Relaxed structures: P63/mmc MoS2(0001) on R-3 Ba2BiSbO6(0001)

8 cells of MoS2(0001) on 2 of Ba2BiSbO6(0001), with [11-20] along [2-1-10]; the film is strained by −4.5% and −4.5% in the plane and +2.7% along its normal. The learned potential PET-MAD placed the film on the substrate, for up to three pairs of terminations. DFT then relaxed up to 6 Å on each side of the interface, with the rest of the substrate held and the rest of the film rigid, and the same atoms of each slab alone.

The strained slab of P63/mmc MoS2(0001) alone (32 Mo and 64 S atoms), relaxed in r2SCAN+rVV10:
96
Lattice="-3.033 5.2533 0 -9.0989 -5.2533 0 0 0 35.84" pbc="T T F"
S -9.177 -3.488 6.894
S -6.146 -3.487 6.894
S -10.694 -0.861 6.894
S -7.662 -0.861 6.894
S -4.628 -0.861 6.894
S -1.595 -0.861 6.893
S -6.145 1.766 6.894
S -3.111 1.766 6.894
Mo -7.664 -2.614 8.496
Mo -4.63 -2.614 8.495
Mo -9.18 0.013 8.495
Mo -6.147 0.013 8.495
Mo -3.113 0.012 8.495
Mo -0.08 0.013 8.496
Mo -4.63 2.639 8.495
Mo -1.597 2.639 8.495
S -9.18 -3.488 10.096
S -6.147 -3.488 10.096
S -10.696 -0.862 10.096
S -7.663 -0.86 10.096
S -4.631 -0.861 10.096
S -1.598 -0.862 10.096
S -6.147 1.766 10.096
S -3.114 1.765 10.096
S -7.648 -2.611 13.136
S -4.615 -2.611 13.136
S -9.165 0.015 13.136
S -6.132 0.015 13.136
S -3.099 0.015 13.136
S -0.066 0.015 13.136
S -4.615 2.642 13.136
S -1.582 2.642 13.136
Mo -9.165 -3.487 14.736
Mo -6.132 -3.487 14.736
Mo -10.682 -0.861 14.736
Mo -7.649 -0.861 14.736
Mo -4.616 -0.861 14.736
Mo -1.583 -0.861 14.736
Mo -6.132 1.766 14.736
Mo -3.099 1.766 14.736
S -7.649 -2.611 16.336
S -4.616 -2.611 16.336
S -9.166 0.016 16.336
S -6.133 0.015 16.336
S -3.1 0.016 16.336
S -0.067 0.016 16.336
S -4.616 2.642 16.336
S -1.583 2.642 16.336
S -9.17 -3.488 19.501
S -6.137 -3.488 19.501
S -10.687 -0.861 19.501
S -7.654 -0.861 19.501
S -4.621 -0.861 19.501
S -1.588 -0.861 19.501
S -6.137 1.765 19.501
S -3.104 1.765 19.501
Mo -7.653 -2.613 21.1
Mo -4.62 -2.613 21.1
Mo -9.17 0.014 21.1
Mo -6.137 0.014 21.1
Mo -3.104 0.014 21.1
Mo -0.071 0.014 21.1
Mo -4.62 2.641 21.1
Mo -1.587 2.641 21.1
S -9.169 -3.488 22.7
S -6.136 -3.488 22.7
S -10.685 -0.861 22.7
S -7.652 -0.861 22.7
S -4.619 -0.861 22.7
S -1.586 -0.861 22.7
S -6.136 1.766 22.7
S -3.103 1.766 22.7
S -7.646 -2.605 25.744
S -4.613 -2.605 25.744
S -9.163 0.021 25.744
S -6.13 0.021 25.744
S -3.097 0.021 25.744
S -0.064 0.021 25.744
S -4.613 2.648 25.744
S -1.58 2.648 25.744
Mo -9.163 -3.482 27.345
Mo -6.13 -3.482 27.345
Mo -10.68 -0.856 27.345
Mo -7.647 -0.856 27.345
Mo -4.614 -0.856 27.345
Mo -1.581 -0.856 27.345
Mo -6.13 1.771 27.345
Mo -3.097 1.771 27.345
S -7.646 -2.605 28.947
S -4.613 -2.605 28.947
S -9.162 0.022 28.947
S -6.13 0.022 28.947
S -3.097 0.022 28.947
S -0.064 0.022 28.947
S -4.613 2.648 28.947
S -1.58 2.648 28.947
